Relaxed point defects in Sc5SiSe4 (I4/m)

Each is one defect in a periodic cell, named by the atoms that it adds and removes. Nearby atoms may have rearranged, and its site needn't be the most stable one. Unless it was free, the lattice is the bulk crystal's, which may come from another functional.

One Sc vacancy (Sc24Se20Si5), relaxed in r2SCAN:
49
Lattice="-4.3344 -4.3344 -8.1744 0 8.6688 -5.4496 8.6688 0 -5.4496" pbc="T T T"
Sc 1.859 3.513 -16.347
Si 4.34 4.33 -16.349
Se 3.46 -1.729 -13.624
Si 0.009 0.005 -13.621
Sc 2.519 0.804 -13.631
Se 5.18 1.706 -13.625
Sc -0.832 2.49 -13.623
Se 1.717 3.482 -13.623
Sc 4.345 4.313 -13.623
Se 0.851 -2.619 -10.897
Sc 3.542 -1.839 -10.921
Se -2.625 -0.843 -10.899
Se 6.047 -0.845 -10.901
Sc -0.023 -0.003 -10.887
Se 2.611 0.841 -10.894
Sc -3.504 1.827 -10.862
Sc 5.157 1.825 -10.94
Se -0.845 2.63 -10.895
Sc 1.856 3.51 -10.899
Si 4.336 4.323 -10.898
Sc -1.859 5.192 -10.932
Sc 6.81 5.15 -10.904
Se 0.847 6.05 -10.898
Sc 3.518 6.805 -10.903
Se 6.052 7.822 -10.899
Sc -4.318 -4.309 -8.175
Se -1.705 -3.52 -8.172
Sc 0.796 -2.479 -8.17
Se 3.482 -1.719 -8.179
Sc 6.189 -0.823 -8.188
Si -0.044 -0.019 -8.174
Sc 2.472 0.817 -8.171
Se 5.175 1.712 -8.185
Sc -0.84 2.452 -8.172
Sc 7.866 2.5 -8.153
Se 1.703 3.488 -8.172
Sc 4.335 4.338 -8.17
Se -1.707 5.178 -8.183
Se 6.953 5.181 -8.179
Sc 0.827 6.2 -8.17
Se 3.491 6.967 -8.177
Sc -0.023 -0.005 -5.464
Sc 5.163 1.855 -5.452
Se 2.615 0.84 -5.442
Se -0.845 2.619 -5.445
Sc 1.857 3.519 -5.437
Se 0.838 6.051 -5.441
Si 0.002 0.008 -2.727
Sc 2.474 0.863 -2.681

One Se vacancy (Sc25Se19Si5), relaxed in r2SCAN:
49
Lattice="-4.3344 -4.3344 -8.1744 0 8.6688 -5.4496 8.6688 0 -5.4496" pbc="T T T"
Sc 1.874 3.501 -16.339
Si 4.343 4.315 -16.332
Sc 4.328 -4.316 -13.607
Se 3.495 -1.688 -13.628
Si 0.02 0.017 -13.625
Sc 2.495 0.845 -13.622
Sc -0.825 2.5 -13.611
Se 1.714 3.499 -13.625
Sc 4.329 4.343 -13.622
Se 0.843 -2.625 -10.908
Sc 3.518 -1.862 -10.907
Se -2.627 -0.829 -10.888
Se 6.042 -0.836 -10.911
Sc -0.007 0.007 -10.883
Se 2.632 0.833 -10.914
Sc -3.49 1.829 -10.885
Sc 5.181 1.822 -10.911
Se -0.836 2.631 -10.891
Sc 1.872 3.497 -10.91
Si 4.346 4.308 -10.912
Sc 6.813 5.145 -10.9
Sc -1.867 5.16 -10.891
Se 0.846 6.045 -10.892
Sc 3.525 6.793 -10.895
Se 6.046 7.827 -10.898
Se -1.719 -3.47 -8.172
Sc 0.818 -2.466 -8.176
Se 3.491 -1.731 -8.176
Sc -2.499 -0.827 -8.174
Sc 6.185 -0.838 -8.187
Si -0.022 0.017 -8.174
Sc 2.473 0.809 -8.185
Se 5.17 1.71 -8.197
Sc -0.856 2.509 -8.175
Sc 7.837 2.485 -8.18
Se 1.697 3.484 -8.172
Sc 4.332 4.335 -8.192
Se -1.716 5.175 -8.169
Se 6.965 5.178 -8.162
Sc 0.811 6.186 -8.156
Se 3.487 6.963 -8.172
Sc -0.013 0.007 -5.465
Se 2.625 0.835 -5.453
Sc 5.167 1.865 -5.468
Se -0.831 2.623 -5.452
Sc 1.872 3.515 -5.433
Se 0.84 6.054 -5.425
Si -0.006 0.001 -2.725
Sc 2.464 0.84 -2.724
